Relaxed point defects in YNbN2 (P63/mmc)

Each is one defect in a periodic cell, named by the atoms that it adds and removes. Nearby atoms may have rearranged, and its site needn't be the most stable one. Unless it was free, the lattice is the bulk crystal's, which may come from another functional.

One N vacancy (N35Nb18Y18, net moment 1.1 μB), relaxed in r2SCAN:
71
Lattice="-9.5654 0 0 4.7827 -8.2839 0 0 0 11.0617" pbc="T T T"
Y -1.599 -8.281 0.003
Y 1.599 -8.281 0.003
Y 0 -5.526 0.009
Y -7.968 -2.76 0.009
Y -4.783 -2.767 0.003
Y -1.597 -2.76 0.009
N -1.585 -6.449 1.46
N 1.585 -6.449 1.46
N -6.377 -3.671 1.46
N -3.189 -3.671 1.46
N 0 -3.682 1.462
N -7.962 -0.925 1.46
N -4.783 -0.92 1.459
N -1.604 -0.925 1.46
Nb -3.142 -7.39 2.766
Nb 0 -7.363 2.765
Nb 3.142 -7.39 2.766
Nb -1.605 -4.609 2.756
Nb 1.605 -4.609 2.756
Nb -4.783 -4.549 2.766
Nb -6.377 -1.841 2.765
Nb -3.188 -1.841 2.765
Nb 0 -1.828 2.756
N -4.783 -6.443 3.992
N -1.586 -6.44 4.071
N 1.586 -6.44 4.071
N -6.384 -3.676 4.071
N -3.182 -3.676 4.071
N 0 -3.682 4.061
N -7.97 -0.929 4.071
N -4.783 -0.92 4.072
N -1.596 -0.929 4.071
Y -4.783 -8.274 5.499
Y -6.368 -5.528 5.499
Y -3.197 -5.528 5.499
Y 0 -5.521 5.53
Y -4.783 -2.761 5.527
Y -1.592 -2.762 5.53
Y 1.592 -2.762 5.53
Y -6.377 0 5.527
Y -3.189 0 5.527
N -3.193 -7.361 6.987
N 0 -7.365 6.992
N 3.193 -7.361 6.987
N -4.783 -4.607 6.987
N -1.6 -4.605 6.992
N 1.6 -4.605 6.992
N -6.376 -1.84 6.992
N -3.189 -1.84 6.992
N 0 -1.835 6.992
Nb -4.783 -6.443 8.294
Nb -1.596 -6.443 8.294
Nb 1.596 -6.443 8.294
Nb -6.376 -3.683 8.294
Nb -3.189 -3.683 8.294
Nb 0 -3.682 8.301
Nb -7.972 -0.919 8.294
Nb -4.783 -0.92 8.295
Nb -1.593 -0.919 8.294
N -3.187 -7.364 9.593
N 0 -7.365 9.597
N 3.187 -7.364 9.593
N -4.783 -4.601 9.593
N -1.603 -4.607 9.603
N 1.603 -4.607 9.603
N -6.376 -1.84 9.597
N -3.19 -1.84 9.597
N 0 -1.831 9.603
Y -3.167 -5.51 11.033
Y 3.167 -5.51 11.033
Y 0 -0.025 11.033
